Relaxed crystal structures

ZrTi15S32 (R-3m), relaxed in r2SCANh:
{"group": "R-3m", "cell": {"a": 13.891, "c": 17.182}, "sites": [["Zr", "3a", 0, 0, 0], ["Ti", "9e", 0.5, 0, 0], ["Ti", "18g", 0.2494, 0, 0.5], ["Ti", "18h", 0.0836, 0.9164, 0.1699], ["S", "6c", 0, 0, 0.2488], ["S", "18h", 0.0836, 0.9164, 0.9095], ["S", "18h", 0.0854, 0.9146, 0.4181], ["S", "18h", 0.1661, 0.8339, 0.0882], ["S", "36i", 0.0047, 0.2534, 0.25]]}

Ti15TaS32 (R-3m), relaxed in r2SCANh:
{"group": "R-3m", "cell": {"a": 13.873, "c": 16.989}, "sites": [["Ti", "9d", 0.5, 0, 0.5], ["Ti", "18f", 0.2488, 0, 0], ["Ti", "18h", 0.0845, 0.9155, 0.6687], ["Ta", "3b", 0, 0, 0.5], ["S", "6c", 0, 0, 0.2535], ["S", "18h", 0.0821, 0.9179, 0.4156], ["S", "18h", 0.0852, 0.9148, 0.9175], ["S", "18h", 0.1666, 0.8334, 0.5866], ["S", "36i", 0.004, 0.2522, 0.7491]]}

Ti15SbS32 (R-3m), relaxed in r2SCAN:
{"group": "R-3m", "cell": {"a": 13.892, "c": 17.239}, "sites": [["Ti", "9d", 0.5, 0, 0.5], ["Ti", "18f", 0.2488, 0, 0], ["Ti", "18h", 0.0841, 0.9159, 0.6737], ["Sb", "3b", 0, 0, 0.5], ["S", "6c", 0, 0, 0.2484], ["S", "18h", 0.0829, 0.9171, 0.4087], ["S", "18h", 0.0853, 0.9147, 0.918], ["S", "18h", 0.1655, 0.8345, 0.5889], ["S", "36i", 0.0035, 0.2537, 0.7507]]}

Ti15MoS32 (R-3m), no spin, relaxed in r2SCANh:
{"group": "R-3m", "cell": {"a": 13.878, "c": 16.851}, "sites": [["Ti", "9d", 0.5, 0, 0.5], ["Ti", "18f", 0.25, 0, 0], ["Ti", "18h", 0.0837, 0.9163, 0.665], ["Mo", "3b", 0, 0, 0.5], ["S", "6c", 0, 0, 0.2551], ["S", "18h", 0.0819, 0.9181, 0.4171], ["S", "18h", 0.0852, 0.9148, 0.9176], ["S", "18h", 0.1664, 0.8336, 0.0817], ["S", "36i", 0.0039, 0.2518, 0.7486]]}

Ti15WS32 (R-3m), no spin, relaxed in r2SCANh:
{"group": "R-3m", "cell": {"a": 13.88, "c": 16.857}, "sites": [["Ti", "9d", 0.5, 0, 0.5], ["Ti", "18f", 0.2497, 0, 0], ["Ti", "18h", 0.0842, 0.9158, 0.6661], ["W", "3b", 0, 0, 0.5], ["S", "6c", 0, 0, 0.2548], ["S", "18h", 0.0816, 0.9184, 0.4177], ["S", "18h", 0.0852, 0.9148, 0.9175], ["S", "18h", 0.1664, 0.8336, 0.0814], ["S", "36i", 0.0038, 0.2518, 0.7486]]}

Ti15NbS32 (R-3m), relaxed in r2SCANh:
{"group": "R-3m", "cell": {"a": 13.873, "c": 16.988}, "sites": [["Ti", "9d", 0.5, 0, 0.5], ["Ti", "18f", 0.249, 0, 0], ["Ti", "18h", 0.0844, 0.9156, 0.6684], ["Nb", "3b", 0, 0, 0.5], ["S", "6c", 0, 0, 0.2535], ["S", "18h", 0.0823, 0.9177, 0.4151], ["S", "18h", 0.0852, 0.9148, 0.9175], ["S", "18h", 0.1666, 0.8334, 0.5865], ["S", "36i", 0.004, 0.2522, 0.7491]]}
